Relaxed surfaces of ThSi2 (I41/amd)

Miller indices refer to the conventional cell with roughly a = 4.1 Å, c = 14.3 Å. A slab's termination, or an adsorbate's site, needn't be the most stable one. Unless it was free, the lattice is the bulk crystal's, which may come from another functional.

A (001) slab (8 Si and 4 Th atoms), relaxed in PBEsol:
12
Lattice="4.0874 0 0 0 4.0874 0 0 0 28.7638" pbc="T T F"
Si 0 1.022 7.915
Th 2.044 3.066 9.015
Si 0 1.022 10.199
Si 0 3.066 11.365
Th 2.044 1.022 12.61
Si 0 3.066 13.755
Si 2.044 3.066 15.009
Th 0 1.022 16.154
Si 2.044 3.066 17.399
Si 2.044 1.022 18.565
Th 0 3.066 19.749
Si 2.044 1.022 20.849

A (103) slab (20 Si and 10 Th atoms), relaxed in PBEsol:
30
Lattice="4.0874 0 0 -2.0437 9.4369 0 0 0 30.3846" pbc="T T F"
Si 1.022 7.661 7.937
Si 3.066 2.277 8.597
Th -1.021 5.519 8.757
Si 1.022 3.26 9.243
Th 1.021 0.062 9.386
Si 1.023 7.268 10.207
Si 1.023 5.002 10.91
Th 3.065 2.826 11.744
Si 1.022 9.119 11.683
Si 1.023 0.589 12.452
Th -1.02 6.902 12.489
Si 1.021 4.656 13.252
Si 1.021 2.406 14.027
Th 3.066 0.168 14.775
Si 1.022 6.464 14.807
Th 3.065 4.242 15.61
Si -1.022 7.382 15.577
Si 1.023 2.003 16.357
Si -1.021 9.19 17.133
Si 1.021 3.821 17.932
Th 1.02 6.945 17.896
Th 3.067 1.584 18.641
Si -1.022 4.728 18.701
Si -1.023 8.845 19.475
Si -1.023 6.579 20.178
Th 1.023 4.348 20.999
Si 1.022 1.15 21.142
Th 1.021 8.327 21.628
Si 3.065 2.133 21.788
Si -1.022 6.186 22.448

A (112) slab (20 Si and 10 Th atoms), relaxed in PBEsol:
30
Lattice="5.7805 0 0 0 7.7341 0 0 0 27.234" pbc="T T F"
Si 3.529 0.292 7.746
Si 5.142 4.159 7.746
Th 0.705 1.408 8.408
Th 2.185 5.275 8.408
Si 3.594 2.527 8.567
Si 5.077 6.395 8.567
Si 2.22 3.065 10.483
Si 0.671 6.932 10.483
Th 3.601 0.324 10.948
Th 5.07 4.191 10.948
Si 0.74 1.422 11.38
Si 2.15 5.289 11.38
Si 5.061 1.995 13.157
Si 3.609 5.862 13.157
Th 2.174 3.1 13.617
Th 0.716 6.967 13.617
Si 3.609 0.338 14.077
Si 5.061 4.205 14.077
Si 2.15 0.912 15.854
Si 0.74 4.779 15.854
Th 5.07 2.009 16.286
Th 3.601 5.876 16.286
Si 2.22 3.136 16.75
Si 0.671 7.003 16.75
Si 3.594 3.673 18.667
Si 5.077 7.54 18.667
Th 2.185 0.926 18.826
Th 0.705 4.793 18.826
Si 5.142 2.042 19.488
Si 3.529 5.909 19.488

A (105) slab (20 Si and 10 Th atoms), relaxed in PBEsol:
30
Lattice="4.0874 0 0 -2.0437 12.4853 0 0 0 25.9995" pbc="T T F"
Si 1.024 9.515 7.817
Si 1.022 4.968 8.195
Th -1.022 7.261 8.27
Si 1.022 2.521 8.418
Si -1.019 10.373 8.645
Th 3.067 0.213 8.772
Si 1.022 6.17 10.217
Th 3.066 3.888 10.379
Si 1.023 1.536 10.574
Si -1.021 11.627 10.727
Th 1.022 9.268 10.982
Si -1.022 6.9 11.169
Si 1.022 2.857 12.539
Th 3.066 0.521 12.68
Si -1.022 10.649 12.889
Si -1.022 8.288 13.11
Th 1.021 5.93 13.319
Si 3.066 3.595 13.461
Si -1.022 12.037 14.831
Th 1.022 9.669 15.018
Si -1.023 7.31 15.272
Si 3.064 4.916 15.426
Th 1.022 2.564 15.621
Si 3.066 0.282 15.783
Th 1.021 6.239 17.227
Si -1.025 8.564 17.354
Si 3.066 3.931 17.581
Th -1.022 11.675 17.73
Si 3.066 1.484 17.805
Si 1.02 9.422 18.183

A (107) slab (24 Si and 12 Th atoms), relaxed in PBEsol:
36
Lattice="4.0874 0 0 -2.0437 16.0039 0 0 0 25.5371" pbc="T T F"
Si 1.021 3.723 7.901
Si 1.021 8.323 8.111
Th 3.065 5.979 8.201
Si 1.022 10.724 8.272
Si 1.022 15.236 8.584
Th -1.022 12.958 8.708
Si -1.022 15.937 9.543
Th 3.066 2.269 9.708
Si 1.022 4.674 10.002
Si 1.021 7.046 10.106
Th -1.022 9.349 10.269
Si 1.022 11.617 10.465
Si -1.022 12.2 11.545
Si 1.022 0.842 11.725
Th 1.022 14.556 11.712
Si 1.021 3.208 11.851
Th 3.065 5.662 12.074
Si 1.022 7.963 12.268
Si -1.022 8.554 13.269
Th 1.023 10.855 13.463
Si -1.021 13.309 13.686
Th 3.066 1.96 13.825
Si -1.022 15.675 13.813
Si 1.022 4.316 13.992
Si 3.066 4.9 15.072
Th 1.022 7.167 15.268
Si -1.021 9.471 15.431
Si -1.022 11.843 15.535
Th 1.022 14.248 15.829
Si 1.022 0.579 15.994
Th 1.022 3.558 16.829
Si 3.066 1.281 16.953
Si 3.066 5.793 17.265
Th 1.022 10.538 17.336
Si -1.021 8.194 17.426
Si -1.021 12.794 17.636

A (110) slab (40 Si and 20 Th atoms), relaxed in PBEsol:
60
Lattice="5.7805 0 0 0 14.3476 0 0 0 30.0713" pbc="T T F"
Si 0.647 0.626 7.813
Si 0.798 2.961 7.813
Th 3.613 1.793 8.079
Si 5.034 4.198 9.177
Si 4.96 6.564 9.171
Si 2.266 11.37 9.171
Si 2.191 13.737 9.177
Th 2.153 5.278 9.403
Th 5.073 12.657 9.403
Si 0.734 7.762 10.514
Si 0.711 10.173 10.514
Th 3.613 8.967 10.719
Si 3.563 0.592 10.772
Th 0.723 1.793 10.784
Si 3.662 2.995 10.772
Si 2.111 6.594 12.11
Si 5.115 11.34 12.11
Si 2.18 4.199 12.185
Th 5.049 5.367 12.158
Th 2.176 12.568 12.158
Si 5.046 13.736 12.185
Si 3.602 7.774 13.531
Th 0.723 8.967 13.533
Si 3.623 10.161 13.531
Si 0.709 0.595 13.642
Si 0.736 2.992 13.642
Th 3.613 1.793 13.651
Th 2.176 5.38 15.036
Si 5.052 6.575 15.001
Si 2.174 11.359 15.001
Th 5.05 12.554 15.036
Si 5.052 4.185 15.07
Si 2.174 13.749 15.07
Si 0.736 7.768 16.429
Th 3.613 8.967 16.42
Si 0.709 10.166 16.429
Si 3.623 0.6 16.54
Th 0.723 1.793 16.539
Si 3.602 2.987 16.54
Th 5.049 5.394 17.913
Si 2.18 6.562 17.887
Si 5.046 11.373 17.887
Th 2.176 12.54 17.913
Si 2.111 4.166 17.961
Si 5.115 13.768 17.961
Si 3.662 7.765 19.299
Th 0.723 8.967 19.287
Si 3.563 10.169 19.299
Th 3.613 1.793 19.352
Si 0.711 0.588 19.557
Si 0.734 2.999 19.557
Th 2.153 5.483 20.668
Th 5.073 12.451 20.668
Si 4.96 4.196 20.9
Si 5.034 6.563 20.894
Si 2.191 11.372 20.894
Si 2.266 13.738 20.9
Th 3.613 8.967 21.993
Si 0.798 7.799 22.258
Si 0.647 10.135 22.258
